Relaxed surfaces of Hf7Ca2O16 (P-31c)

Miller indices refer to the conventional cell with roughly a = 6.3 Å, c = 17.6 Å. A slab's termination, or an adsorbate's site, needn't be the most stable one. Unless it was free, the lattice is the bulk crystal's, which may come from another functional.

A (2-1-12) slab (16 Ca, 56 Hf and 128 O atoms), relaxed in r2SCAN:
200
Lattice="10.9582 0 0 0 18.6755 0 0 0 25.9158" pbc="T T F"
O 1.797 4.988 7.479
O 0.064 7.689 7.465
O 3.682 14.326 7.479
O 5.415 17.027 7.465
O 3.653 2.12 7.595
O 5.352 5.124 7.56
O 3.58 7.783 7.551
O 1.827 11.457 7.595
O 0.127 14.462 7.56
O 1.899 17.121 7.551
O 7.659 2.344 7.998
O 9.277 4.953 8.025
O 8.779 11.682 7.998
O 7.161 14.291 8.025
O 10.662 2.263 8.068
O 5.775 11.6 8.068
Hf 3.596 3.938 8.237
Hf 1.818 7.037 8.221
Hf 1.883 13.275 8.237
Hf 3.661 16.375 8.221
Ca 1.843 0.839 8.449
Hf 7.123 4.207 8.449
Ca 3.636 10.177 8.449
Hf 9.314 13.545 8.449
Ca 5.451 0.892 8.472
Hf 0.197 4.124 8.536
Ca 0.028 10.23 8.472
Hf 5.282 13.462 8.536
Hf 9.125 0.985 8.638
Hf 5.137 6.961 8.566
Hf 9.473 6.967 8.594
Hf 7.313 10.323 8.638
Hf 0.342 16.299 8.566
Hf 6.964 16.305 8.594
O 5.803 8.918 8.719
O 8.835 8.928 8.666
O 7.603 18.266 8.666
O 10.634 18.256 8.719
O 7.262 6.33 8.942
O 9.176 15.667 8.942
O 5.359 3.382 9.343
O 0.12 12.72 9.343
O 1.967 3.29 9.368
O 3.426 5.91 9.441
O 1.797 8.698 9.431
O 3.512 12.627 9.368
O 2.053 15.247 9.441
O 3.682 18.036 9.431
O 0.344 6.156 9.496
O 5.135 15.493 9.496
O 7.556 4.04 10.435
O 8.882 13.377 10.435
O 9.089 1.251 10.572
O 10.66 3.944 10.584
O 5.425 6.945 10.602
O 9.153 6.944 10.6
O 7.348 10.588 10.572
O 5.777 13.282 10.584
O 0.054 16.283 10.602
O 7.284 16.281 10.6
O 2.078 1.078 10.947
O 5.254 1.115 10.931
O 3.401 10.416 10.947
O 0.225 10.452 10.931
Hf 7.291 6.137 11.153
Hf 9.146 15.475 11.153
Hf 1.705 3.032 11.364
Hf 5.63 3.061 11.372
O 3.694 3.683 11.419
Hf 1.814 9.141 11.441
Hf 3.774 12.369 11.364
Hf 10.807 12.399 11.372
O 1.785 13.021 11.419
Hf 3.665 18.479 11.441
Hf 3.845 5.853 11.534
Ca 5.443 9.162 11.508
Hf 1.634 15.191 11.534
Ca 0.036 18.5 11.508
Hf 10.739 5.981 11.576
Ca 9.15 9.207 11.571
Hf 5.698 15.319 11.576
Ca 7.288 18.544 11.571
Hf 9.126 2.992 11.768
Hf 7.312 12.33 11.768
O 1.729 5.184 11.954
O 3.309 7.791 11.972
O 0.215 7.907 12.025
O 3.751 14.521 11.954
O 2.171 17.129 11.972
O 5.264 17.245 12.025
O 5.776 5.084 12.237
O 10.661 14.422 12.237
O 7.303 2.232 12.3
O 10.954 2.159 12.27
O 5.483 11.497 12.27
O 9.134 11.57 12.3
O 8.933 5.045 12.371
O 7.324 7.707 12.4
O 7.504 14.383 12.371
O 9.113 17.045 12.4
O 3.634 0.252 13.516
O 2.025 2.914 13.545
O 1.845 9.59 13.516
O 3.454 12.252 13.545
O 3.655 5.727 13.616
O 0.004 5.8 13.646
O 1.824 15.065 13.616
O 5.475 15.137 13.646
O 5.182 2.875 13.679
O 0.297 12.212 13.679
O 10.743 0.052 13.89
O 7.65 0.168 13.944
O 5.694 9.39 13.89
O 8.788 9.506 13.944
O 9.23 2.775 13.962
O 7.208 12.113 13.962
Hf 1.833 4.967 14.147
Hf 3.646 14.305 14.147
Hf 0.219 1.978 14.339
Ca 3.67 8.09 14.344
Hf 5.26 11.316 14.339
Ca 1.809 17.428 14.344
Hf 7.114 2.106 14.382
Ca 10.922 8.135 14.408
Hf 9.324 11.444 14.382
Ca 5.515 17.473 14.408
O 7.264 4.276 14.497
Hf 5.328 4.898 14.543
Hf 7.293 8.156 14.475
O 9.173 13.614 14.497
Hf 0.151 14.236 14.543
Hf 9.144 17.494 14.475
Hf 9.253 4.927 14.552
Hf 7.184 14.265 14.552
Hf 3.667 1.822 14.763
Hf 1.812 11.159 14.763
O 5.704 6.844 14.985
O 8.88 6.881 14.968
O 7.557 16.219 14.968
O 10.733 16.182 14.985
O 1.805 1.015 15.316
O 5.533 1.014 15.313
O 0.298 4.015 15.332
O 1.869 6.708 15.343
O 3.674 10.353 15.316
O 10.904 10.352 15.313
O 5.181 13.353 15.332
O 3.61 16.046 15.343
O 3.403 3.919 15.481
O 2.076 13.257 15.481
O 10.614 1.803 16.42
O 5.823 11.141 16.42
O 7.532 2.049 16.475
O 8.991 4.669 16.548
O 7.276 8.599 16.485
O 8.905 11.387 16.475
O 7.446 14.007 16.548
O 9.161 17.936 16.485
O 5.599 4.577 16.573
O 10.838 13.915 16.573
O 3.696 1.629 16.974
O 1.783 10.967 16.974
O 0.324 8.379 17.197
O 3.356 8.369 17.25
O 2.123 17.706 17.25
O 5.155 17.716 17.197
Hf 1.485 0.992 17.322
Hf 5.821 0.998 17.35
Hf 1.834 6.974 17.278
Hf 3.994 10.33 17.322
Hf 10.616 10.335 17.35
Hf 3.645 16.312 17.278
Hf 10.761 3.835 17.38
Ca 5.507 7.067 17.444
Hf 5.676 13.172 17.38
Ca 10.93 16.404 17.444
Hf 3.835 3.752 17.467
Ca 9.115 7.12 17.466
Hf 1.644 13.09 17.467
Ca 7.323 16.457 17.466
Hf 9.14 0.922 17.695
Hf 7.362 4.021 17.678
Hf 7.297 10.26 17.695
Hf 9.075 13.359 17.678
O 0.296 5.696 17.848
O 5.183 15.034 17.848
O 1.681 3.006 17.891
O 3.3 5.615 17.917
O 3.798 12.344 17.891
O 2.18 14.953 17.917
O 7.306 5.84 18.321
O 9.132 15.177 18.321
O 7.378 0.176 18.365
O 5.606 2.835 18.356
O 9.161 2.971 18.437
O 9.059 9.514 18.365
O 10.831 12.173 18.356
O 7.277 12.308 18.437
O 10.894 0.27 18.451
O 5.543 9.607 18.451

A (2-1-13) slab (16 Ca, 56 Hf and 128 O atoms), relaxed in r2SCAN:
200
Lattice="10.9582 0 0 5.4791 19.9702 0 0 0 27.1351" pbc="T T F"
O 5.407 0.286 7.278
O 7.195 19.778 7.304
O 14.427 19.201 7.462
O 3.587 3.823 7.955
Hf 5.381 19.416 8.085
Hf 9.116 19.381 8.108
Hf 12.498 19.432 8.193
O 12.73 6.618 8.34
O 7.636 3.958 8.371
O 5.33 6.736 8.422
O 10.613 3.853 8.48
Ca 5.363 2.483 8.653
Ca 1.819 2.525 8.752
O 3.546 9.332 8.83
O 11 9.3 8.79
O 10.648 1.191 8.899
Hf 9.056 2.604 8.882
Hf 3.565 5.495 8.91
O 9.245 6.487 8.853
O 10.794 18.317 8.888
O 7.43 1.224 8.999
Hf 7.089 5.717 9.163
O 8.133 18.069 9.202
O 3.571 0.937 9.301
Hf 11.128 5.627 9.25
Hf 12.763 8.526 9.426
O 12.794 12.797 9.622
O 14.944 15.854 9.633
Hf 5.111 8.383 9.709
O 8.691 13.015 9.73
Hf 9.445 8.376 9.769
O 5.425 18.431 9.79
O 1.935 4.628 9.91
O 5.342 4.708 9.884
O 5.752 12.948 9.875
O 7.237 7.69 9.996
O 5.813 10.242 10.026
O 11.129 15.627 9.951
O 13.007 18.548 9.999
Ca 10.967 11.473 10.116
Ca 3.683 11.576 10.109
O 8.824 10.256 10.212
Hf 7.269 11.637 10.291
O 7.247 15.493 10.301
O 3.407 7.197 10.43
O 11.264 7.426 10.505
Hf 9.252 14.737 10.52
Hf 5.336 14.752 10.615
Hf 14.663 17.55 10.749
O 9.083 2.516 10.796
Hf 12.653 14.349 10.764
Hf 11.249 17.549 10.784
O 12.764 9.872 10.922
Hf 7.239 17.558 10.866
O 5.189 2.234 11.148
O 7.523 5.223 11.09
O 2.09 2.219 11.151
O 10.64 5.09 11.228
O 10.846 13.547 11.275
O 9.241 16.811 11.315
Hf 3.657 0.82 11.428
Ca 7.303 0.861 11.444
O 14.59 13.811 11.362
Ca 10.983 0.848 11.477
O 10.75 19.456 11.588
O 9.126 8.014 11.745
O 5.407 8.08 11.736
O 13.099 16.463 11.66
O 7.498 19.474 11.666
O 5.249 16.687 11.801
Hf 1.709 4.065 11.855
Hf 5.612 4.08 11.854
O 3.693 4.719 11.998
O 14.697 19.212 12.047
Hf 7.258 7.167 12.145
Hf 9.114 3.974 12.269
O 7.221 11.596 12.26
Hf 3.842 6.842 12.497
Hf 10.726 6.924 12.542
O 8.876 14.374 12.518
O 7.294 3.123 12.624
O 10.954 3.076 12.603
O 3.354 11.441 12.674
O 11.151 11.36 12.666
O 5.783 14.283 12.702
O 1.732 6.094 12.77
O 11.041 17.15 12.947
O 5.772 5.949 13.045
Ca 9.149 10.099 13.048
Hf 12.76 10.081 12.987
O 12.664 14.035 13.02
O 7.406 17.157 13.024
Ca 5.372 10.107 13.12
O 8.902 5.885 13.179
O 3.334 8.668 13.307
O 11.173 8.718 13.302
Hf 10.668 13.215 13.318
Hf 3.815 13.325 13.338
Hf 9.212 16.319 13.411
O 3.672 0.908 13.489
O 7.287 8.539 13.646
Hf 7.225 13.099 13.724
O 10.743 0.729 13.833
O 7.624 0.78 13.828
Hf 12.622 16.093 13.797
Hf 5.77 16.203 13.817
O 2.056 3.562 13.956
Ca 11.065 19.311 14.015
O 5.186 3.499 14.09
O 9.031 12.261 14.111
O 14.732 15.382 14.115
Ca 7.288 19.319 14.087
Hf 14.636 19.337 14.148
O 5.397 12.268 14.188
O 9.226 3.353 14.365
O 10.654 15.135 14.433
O 3.664 6.324 14.511
O 10.963 6.371 14.532
O 13.084 17.977 14.461
O 5.286 18.057 14.469
Hf 11.19 2.524 14.593
Hf 7.117 2.605 14.638
O 7.562 15.044 14.617
Hf 1.844 5.473 14.866
O 9.216 17.821 14.875
Hf 3.7 2.281 14.99
O 7.266 4.729 15.137
O 12.699 10.205 15.088
Hf 5.346 5.367 15.281
Hf 9.249 5.383 15.281
O 11.189 12.73 15.334
O 1.832 1.433 15.39
O 5.551 1.367 15.399
O 8.939 9.943 15.469
O 5.687 9.961 15.547
O 14.297 12.955 15.475
Ca 3.655 8.586 15.691
Hf 7.301 8.628 15.707
Ca 10.934 8.6 15.658
O 7.197 12.607 15.82
O 12.805 15.606 15.773
O 11.277 4.357 15.907
O 5.591 15.871 15.86
O 3.435 4.225 16.045
O 5.77 7.214 15.987
O 8.868 7.229 15.984
O 14.631 19.546 16.213
O 12.833 6.931 16.339
Hf 9.198 11.859 16.269
Hf 5.188 11.868 16.351
Hf 12.733 11.868 16.386
Hf 14.743 15.068 16.371
Hf 11.102 14.666 16.52
O 10.652 2.021 16.63
Hf 7.185 14.681 16.615
O 7.551 2.25 16.705
O 9.191 13.925 16.834
Hf 9.168 17.781 16.844
O 7.614 19.162 16.923
Ca 12.754 17.842 17.026
Ca 5.471 17.945 17.019
O 3.721 1.757 17.139
O 3.43 10.87 17.136
O 10.624 19.175 17.11
O 9.024 4.819 17.225
O 5.308 13.791 17.184
O 5.616 4.74 17.252
O 11.012 10.986 17.346
O 10.685 16.47 17.26
Hf 1.513 1.071 17.366
Hf 5.847 1.064 17.426
O 7.746 16.403 17.405
O 12.452 13.563 17.502
O 14.601 16.621 17.513
Hf 9.153 0.922 17.709
O 7.388 8.51 17.834
Hf 10.789 3.82 17.885
O 8.304 11.349 17.933
Hf 3.869 3.73 17.972
O 3.528 8.224 18.136
Hf 7.393 3.952 18.225
O 11.269 8.256 18.236
O 5.643 11.101 18.247
O 7.412 0.116 18.305
O 10.917 0.148 18.345
O 1.714 2.961 18.282
Hf 1.902 6.844 18.253
Ca 9.139 6.922 18.383
Ca 5.595 6.965 18.482
O 5.628 2.711 18.713
O 11.303 5.594 18.655
O 9.186 2.829 18.795
O 3.322 5.489 18.765
Hf 3.939 9.985 18.942
Hf 7.321 10.036 19.028
Hf 11.056 10.002 19.05
O 7.371 5.624 19.18
O 12.969 10.217 19.673
O 9.243 9.639 19.831
O 5.551 9.162 19.858
